Relaxed structures: P3121 Te(10-10) on P63/mmc Li3As(10-11)

3 cells of Te(10-10) on 2 of Li3As(10-11), with [1-210] along [1-210]; the film is strained by −2.7% and −3.5% in the plane and +4.5% along its normal. The learned potential PET-MAD placed the film on the substrate, for up to three pairs of terminations. DFT then relaxed up to 6 Å on each side of the interface, with the rest of the substrate held and the rest of the film rigid, and the same atoms of each slab alone.

The interface (As28Li84Te54), relaxed in r2SCAN+rVV10:
166
Lattice="4.3449 0 0 0 17.2268 0 0 0 60.48" pbc="T T F"
Li 2.172 0.777 6.738
Li 4.344 9.391 6.738
Li 2.179 4.255 7.298
Li 0.001 6.788 7.349
Li 0.007 12.868 7.298
Li 2.174 15.401 7.349
As 2.174 8.45 7.788
As 0.002 17.064 7.788
As 0.006 4.546 8.457
As 2.179 13.159 8.457
Li 2.175 6.24 9.109
Li 0.003 14.853 9.109
Li 2.172 0.135 9.206
Li 0.001 2.103 9.217
Li 4.344 8.748 9.206
Li 2.173 10.716 9.217
Li 2.173 3.841 10.076
Li 0 12.455 10.076
Li 0.003 5.546 10.733
Li 2.175 14.159 10.733
Li 2.173 8.559 10.772
Li 0 17.173 10.772
As 2.174 1.547 11.242
As 0.001 10.161 11.242
As 2.175 6.167 11.807
As 0.003 14.781 11.807
Li 0 2.137 12.343
Li 0 7.873 12.346
Li 2.172 10.75 12.343
Li 2.172 16.486 12.346
Li 2.172 3.84 12.91
Li 0 12.453 12.91
Li 0 5.562 13.468
Li 2.172 14.175 13.468
Li 2.172 1.529 14.033
Li 2.172 7.265 14.036
Li 0 10.143 14.033
Li 0 15.879 14.036
As 0 3.233 14.6
As 2.172 11.846 14.6
As 0 7.813 15.164
As 2.172 16.427 15.164
Li 0 0.903 15.731
Li 2.172 3.78 15.728
Li 2.172 9.517 15.731
Li 0 12.394 15.728
Li 0 5.484 16.295
Li 2.172 14.097 16.295
Li 2.172 7.206 16.853
Li 0 15.819 16.853
Li 2.172 0.296 17.42
Li 0 3.173 17.417
Li 0 8.909 17.42
Li 2.172 11.786 17.417
As 2.172 4.876 17.985
As 0 13.49 17.985
As 0 0.844 18.549
As 2.172 9.457 18.549
Li 2.172 2.547 19.116
Li 0 5.424 19.113
Li 0 11.16 19.116
Li 2.172 14.038 19.113
Li 2.172 7.128 19.68
Li 0 15.741 19.68
Li 2.172 0.236 20.238
Li 0 8.85 20.238
Li 0 1.94 20.805
Li 2.172 4.817 20.802
Li 2.172 10.553 20.805
Li 0 13.43 20.802
As 0 6.52 21.369
As 2.172 15.134 21.369
As 2.172 2.487 21.933
As 0 11.101 21.933
Li 0 4.191 22.501
Li 2.172 7.068 22.498
Li 2.172 12.804 22.501
Li 0 15.681 22.498
Li 2.172 0.158 23.065
Li 0 8.771 23.065
Li 0 1.88 23.623
Li 2.172 10.493 23.623
Li 2.172 3.583 24.19
Li 0 6.461 24.187
Li 0 12.197 24.19
Li 2.172 15.074 24.187
As 0.078 16.775 24.707
As 2.102 8.17 24.76
As 4.339 4.153 25.287
As 2.175 12.767 25.362
Li 2.277 0.199 25.799
Li 2.086 5.806 25.841
Li 4.255 8.712 25.828
Li 0.022 14.435 25.761
Li 0.096 1.884 26.53
Li 2.101 10.443 26.537
Li 2.197 3.514 26.885
Li 4.288 12.166 27.239
Li 2.191 14.263 27.381
Li 0.123 16.81 27.443
Li 1.977 8.078 27.574
Li 4.33 5.029 27.68
As 2.399 1.258 28.015
As 4.193 9.666 28.117
As 2.126 5.795 28.587
As 0.033 14.512 28.609
Li 2.359 16.266 29.234
Li 2.03 9.856 29.519
Li 0.427 1.458 29.645
Li 2.86 3.261 29.55
Li 4.177 7.164 29.69
Li 2.076 13.158 29.902
Te 0.806 4.507 30.523
Te 4.225 11.134 30.638
Te 0.225 16.103 30.985
Te 1.871 9.034 32.143
Te 3.023 2.56 32.374
Te 2.327 14.304 32.431
Te 4.092 7.242 32.735
Te 0.196 12.578 33.348
Te 0.571 0.81 33.435
Te 2.914 4.882 35.388
Te 2.922 10.606 35.434
Te 3.045 16.397 35.363
Te 1.183 2.898 36.475
Te 1.183 8.64 36.475
Te 1.183 14.382 36.475
Te 3.006 0.988 37.529
Te 3.006 6.731 37.529
Te 3.006 12.473 37.529
Te 0.829 4.815 39.451
Te 0.829 10.557 39.451
Te 0.829 16.299 39.451
Te 3.356 2.898 40.517
Te 3.356 8.64 40.517
Te 3.356 14.382 40.517
Te 0.834 0.988 41.571
Te 0.834 6.731 41.571
Te 0.834 12.473 41.571
Te 3.002 4.815 43.493
Te 3.002 10.557 43.493
Te 3.002 16.299 43.493
Te 1.183 2.898 44.559
Te 1.183 8.64 44.559
Te 1.183 14.382 44.559
Te 3.006 0.988 45.613
Te 3.006 6.731 45.613
Te 3.006 12.473 45.613
Te 0.829 4.815 47.535
Te 0.829 10.557 47.535
Te 0.829 16.299 47.535
Te 3.356 2.898 48.601
Te 3.356 8.64 48.601
Te 3.356 14.382 48.601
Te 0.789 0.933 49.658
Te 0.789 6.675 49.658
Te 0.789 12.417 49.658
Te 2.925 4.553 51.702
Te 2.925 10.296 51.702
Te 2.925 16.038 51.702
Te 1.137 2.624 52.848
Te 1.137 8.367 52.848
Te 1.137 14.109 52.848
Te 2.883 0.656 53.818
Te 2.883 6.398 53.818
Te 2.883 12.141 53.818

The strained slab of P3121 Te(10-10) alone (Te54), relaxed in r2SCAN+rVV10:
54
Lattice="4.3449 0 0 0 17.2268 0 0 0 35.84" pbc="T T F"
Te 0.744 5.023 6.684
Te 0.743 10.765 6.685
Te 0.743 16.508 6.684
Te 3.335 3.053 7.686
Te 3.334 8.795 7.686
Te 3.335 14.537 7.686
Te 0.786 1.127 8.763
Te 0.786 6.869 8.763
Te 0.786 12.611 8.763
Te 2.985 4.786 10.797
Te 2.985 10.529 10.797
Te 2.985 16.271 10.797
Te 1.212 2.809 11.861
Te 1.212 8.551 11.861
Te 1.212 14.294 11.861
Te 3.034 0.899 12.915
Te 3.034 6.642 12.915
Te 3.034 12.384 12.915
Te 0.858 4.726 14.837
Te 0.858 10.468 14.837
Te 0.858 16.21 14.837
Te 3.384 2.809 15.903
Te 3.384 8.551 15.903
Te 3.384 14.294 15.903
Te 0.862 0.899 16.956
Te 0.862 6.642 16.956
Te 0.862 12.384 16.956
Te 3.03 4.726 18.878
Te 3.03 10.468 18.878
Te 3.03 16.21 18.878
Te 1.212 2.809 19.945
Te 1.212 8.551 19.945
Te 1.212 14.294 19.945
Te 3.034 0.899 20.998
Te 3.034 6.642 20.998
Te 3.034 12.384 20.998
Te 0.858 4.726 22.92
Te 0.858 10.468 22.92
Te 0.858 16.21 22.92
Te 3.384 2.809 23.986
Te 3.384 8.551 23.986
Te 3.384 14.294 23.986
Te 0.817 0.844 25.044
Te 0.817 6.586 25.044
Te 0.817 12.328 25.044
Te 2.954 4.464 27.087
Te 2.954 10.207 27.087
Te 2.954 15.949 27.087
Te 1.166 2.535 28.233
Te 1.166 8.278 28.233
Te 1.166 14.02 28.233
Te 2.911 0.567 29.203
Te 2.911 6.309 29.203
Te 2.911 12.052 29.203

The interface (As28Li84Te54), relaxed in r2SCAN+rVV10:
166
Lattice="4.3449 0 0 0 17.2268 0 0 0 60.48" pbc="T T F"
Li 0.018 2.138 6.822
Li 2.19 10.751 6.822
Li 2.174 4.772 6.883
Li 0.002 13.385 6.883
Li 0.001 7.15 7.155
Li 2.174 15.764 7.155
As 2.174 8.472 7.743
As 0.002 17.085 7.743
As 0.003 4.481 8.06
As 2.175 13.095 8.06
Li 2.173 0.55 8.738
Li 0.001 9.164 8.738
Li 2.175 6.312 8.937
Li 0.002 14.925 8.937
Li 4.343 2.149 9.423
Li 2.171 10.762 9.423
Li 2.171 3.852 9.698
Li 4.343 12.465 9.698
Li 4.344 5.5 10.444
Li 2.172 14.114 10.444
Li 2.174 8.484 10.451
Li 0.001 17.098 10.451
As 2.173 1.623 11.017
As 0.001 10.236 11.017
As 2.172 6.146 11.554
As 0 14.759 11.554
Li 0 2.137 12.101
Li 0 7.873 12.104
Li 2.172 10.75 12.101
Li 2.172 16.486 12.104
Li 2.172 3.84 12.668
Li 0 12.453 12.668
Li 0 5.562 13.226
Li 2.172 14.175 13.226
Li 2.172 1.529 13.791
Li 2.172 7.265 13.794
Li 0 10.143 13.791
Li 0 15.879 13.794
As 0 3.233 14.358
As 2.172 11.846 14.358
As 0 7.813 14.922
As 2.172 16.427 14.922
Li 0 0.903 15.489
Li 2.172 3.78 15.486
Li 2.172 9.517 15.489
Li 0 12.394 15.486
Li 0 5.484 16.053
Li 2.172 14.097 16.053
Li 2.172 7.206 16.611
Li 0 15.819 16.611
Li 2.172 0.296 17.178
Li 0 3.173 17.175
Li 0 8.909 17.178
Li 2.172 11.786 17.175
As 2.172 4.876 17.743
As 0 13.49 17.743
As 0 0.844 18.307
As 2.172 9.457 18.307
Li 2.172 2.547 18.874
Li 0 5.424 18.871
Li 0 11.16 18.874
Li 2.172 14.038 18.871
Li 2.172 7.128 19.438
Li 0 15.741 19.438
Li 2.172 0.236 19.996
Li 0 8.85 19.996
Li 0 1.94 20.563
Li 2.172 4.817 20.56
Li 2.172 10.553 20.563
Li 0 13.43 20.56
As 0 6.52 21.127
As 2.172 15.134 21.127
As 2.172 2.487 21.691
As 0 11.101 21.691
Li 0 4.191 22.259
Li 2.172 7.068 22.256
Li 2.172 12.804 22.259
Li 0 15.681 22.256
Li 2.172 0.158 22.823
Li 0 8.771 22.823
Li 0 1.88 23.381
Li 2.172 10.493 23.381
Li 2.172 3.583 23.948
Li 0 6.461 23.945
Li 0 12.197 23.948
Li 2.172 15.074 23.945
As 2.159 8.17 24.507
As 0.028 16.782 24.483
As 4.338 4.143 25.038
As 2.183 12.759 25.114
Li 2.211 0.174 25.588
Li 2.127 5.811 25.551
Li 4.327 8.766 25.564
Li 0.035 14.426 25.585
Li 0.027 1.843 26.263
Li 2.179 10.479 26.325
Li 2.206 3.478 26.606
Li 0.038 12.201 27.049
Li 2.106 8.065 27.231
Li 2.23 14.173 27.208
Li 0.1 16.759 27.222
Li 0.042 4.902 27.425
As 2.198 1.285 27.813
As 4.333 9.666 27.89
As 2.21 5.703 28.245
As 0.087 14.532 28.444
Li 4.236 7.234 28.954
Li 2.367 16.201 29.035
Li 0.002 1.444 29.251
Li 2.193 9.833 29.32
Li 2.176 3.321 29.422
Li 2.349 13.336 29.801
Te 0.11 11.163 30.482
Te 1.327 5.835 30.804
Te 0.453 16.535 30.992
Te 4.128 3.488 31.494
Te 2.445 9.131 32.079
Te 2.774 14.602 32.294
Te 1.199 1.45 32.87
Te 0.483 12.778 33.093
Te 0.171 7.564 33.273
Te 2.915 5.397 35.245
Te 2.968 11.09 35.306
Te 2.971 16.86 35.254
Te 1.206 3.395 36.348
Te 1.206 9.138 36.348
Te 1.206 14.88 36.348
Te 3.028 1.486 37.401
Te 3.028 7.228 37.401
Te 3.028 12.97 37.401
Te 0.852 5.312 39.324
Te 0.852 11.054 39.324
Te 0.852 16.797 39.324
Te 3.378 3.395 40.39
Te 3.378 9.138 40.39
Te 3.378 14.88 40.39
Te 0.856 1.486 41.443
Te 0.856 7.228 41.443
Te 0.856 12.97 41.443
Te 3.024 5.312 43.365
Te 3.024 11.054 43.365
Te 3.024 16.797 43.365
Te 1.206 3.395 44.431
Te 1.206 9.138 44.431
Te 1.206 14.88 44.431
Te 3.028 1.486 45.485
Te 3.028 7.228 45.485
Te 3.028 12.97 45.485
Te 0.852 5.312 47.407
Te 0.852 11.054 47.407
Te 0.852 16.797 47.407
Te 3.378 3.395 48.473
Te 3.378 9.138 48.473
Te 3.378 14.88 48.473
Te 0.811 1.43 49.531
Te 0.811 7.172 49.531
Te 0.811 12.915 49.531
Te 2.948 5.051 51.574
Te 2.948 10.793 51.574
Te 2.948 16.535 51.574
Te 1.159 3.122 52.72
Te 1.159 8.864 52.72
Te 1.159 14.606 52.72
Te 2.905 1.153 53.69
Te 2.905 6.896 53.69
Te 2.905 12.638 53.69

The interface (As28Li84Te54), relaxed in r2SCAN+rVV10:
166
Lattice="4.3449 0 0 0 17.2268 0 0 0 64" pbc="T T F"
Li 2.176 3.833 7.563
Li 0.003 12.447 7.563
As 0.004 4.496 8.694
As 2.177 13.109 8.694
Li 2.173 5.994 9.13
Li 0.001 14.607 9.13
Li 0.002 2.257 9.831
Li 2.174 10.87 9.831
Li 2.174 3.838 10.354
Li 0.001 12.452 10.354
Li 0.001 5.63 10.888
Li 2.173 14.244 10.888
Li 2.173 8.547 11.182
Li 0.001 17.161 11.182
As 2.174 1.49 11.396
As 0.002 10.103 11.396
As 2.173 6.167 12.016
As 0 14.78 12.016
Li 0.001 2.177 12.56
Li 0.002 7.839 12.605
Li 2.173 10.791 12.56
Li 2.175 16.453 12.605
Li 2.171 3.849 13.157
Li 4.344 12.463 13.157
Li 0 5.563 13.697
Li 2.172 14.176 13.697
Li 2.172 1.529 14.241
Li 2.172 7.265 14.244
Li 0 10.143 14.241
Li 0 15.879 14.244
As 0 3.233 14.808
As 2.172 11.846 14.808
As 0 7.813 15.372
As 2.172 16.427 15.372
Li 0 0.903 15.939
Li 2.172 3.78 15.936
Li 2.172 9.517 15.939
Li 0 12.394 15.936
Li 0 5.484 16.503
Li 2.172 14.097 16.503
Li 2.172 7.206 17.061
Li 0 15.819 17.061
Li 2.172 0.296 17.629
Li 0 3.173 17.626
Li 0 8.909 17.629
Li 2.172 11.786 17.626
As 2.172 4.876 18.193
As 0 13.49 18.193
As 0 0.844 18.757
As 2.172 9.457 18.757
Li 2.172 2.547 19.324
Li 0 5.424 19.321
Li 0 11.16 19.324
Li 2.172 14.038 19.321
Li 2.172 7.128 19.888
Li 0 15.741 19.888
Li 2.172 0.236 20.446
Li 0 8.85 20.446
Li 0 1.94 21.013
Li 2.172 4.817 21.01
Li 2.172 10.553 21.013
Li 0 13.43 21.01
As 0 6.52 21.578
As 2.172 15.134 21.578
As 2.172 2.487 22.142
As 0 11.101 22.142
Li 0 4.191 22.709
Li 2.172 7.068 22.706
Li 2.172 12.804 22.709
Li 0 15.681 22.706
Li 2.172 0.158 23.273
Li 0 8.771 23.273
Li 0 1.88 23.831
Li 2.172 10.493 23.831
Li 2.172 3.583 24.398
Li 0 6.461 24.395
Li 0 12.197 24.398
Li 2.172 15.074 24.395
As 2.172 8.164 24.962
As 0 16.777 24.962
As 0 4.131 25.526
As 2.172 12.745 25.526
Li 2.172 0.099 26.091
Li 2.172 5.835 26.094
Li 0 8.712 26.091
Li 0 14.448 26.094
Li 2.159 10.433 26.644
Li 0.013 1.79 26.711
Li 2.189 3.479 27.121
Li 4.329 12.141 27.183
Li 2.182 8.136 27.661
Li 4.344 16.7 27.739
Li 0.015 5.133 27.801
Li 2.158 13.74 27.922
As 2.215 1.174 28.302
As 4.289 9.833 28.288
As 2.196 5.908 28.93
Li 0.011 7.494 29.104
As 4.323 14.445 29.096
Li 2.18 16.069 29.308
Li 2.099 10.202 29.447
Li 0.061 1.497 29.602
Li 2.182 3.388 29.827
Li 4.293 12.006 29.996
Li 0.051 5.351 30.394
Li 2.026 13.799 30.837
Li 4.203 9.823 31.278
As 0.062 3.176 31.434
As 2.078 11.352 31.64
Li 2.327 1.722 32.005
Li 2.274 4.494 32.271
Li 4.205 12.312 32.952
Te 1.61 9.028 33.251
Te 0.875 2.573 34.118
Te 1.51 14.283 34.26
Te 2.771 4.842 34.908
Te 4.225 10.488 35.061
Te 0.865 6.808 35.418
Te 4.12 16.343 35.423
Te 1.698 12.265 36.289
Te 1.697 0.928 36.483
Te 3.817 2.788 38.203
Te 3.759 8.458 38.224
Te 3.788 14.253 38.195
Te 1.993 4.716 39.274
Te 1.993 10.458 39.274
Te 1.993 16.2 39.274
Te 3.816 0.883 40.328
Te 3.816 6.625 40.328
Te 3.816 12.367 40.328
Te 1.639 2.799 42.25
Te 1.639 8.541 42.25
Te 1.639 14.283 42.25
Te 4.166 4.716 43.316
Te 4.166 10.458 43.316
Te 4.166 16.2 43.316
Te 1.643 0.883 44.37
Te 1.643 6.625 44.37
Te 1.643 12.367 44.37
Te 3.811 2.799 46.292
Te 3.811 8.541 46.292
Te 3.811 14.283 46.292
Te 1.993 4.716 47.358
Te 1.993 10.458 47.358
Te 1.993 16.2 47.358
Te 3.816 0.883 48.411
Te 3.816 6.625 48.411
Te 3.816 12.367 48.411
Te 1.639 2.799 50.334
Te 1.639 8.541 50.334
Te 1.639 14.283 50.334
Te 4.166 4.716 51.4
Te 4.166 10.458 51.4
Te 4.166 16.2 51.4
Te 1.598 0.939 52.457
Te 1.598 6.681 52.457
Te 1.598 12.423 52.457
Te 3.735 3.06 54.501
Te 3.735 8.802 54.501
Te 3.735 14.545 54.501
Te 1.947 4.989 55.647
Te 1.947 10.732 55.647
Te 1.947 16.474 55.647
Te 3.692 1.215 56.617
Te 3.692 6.957 56.617
Te 3.692 12.7 56.617
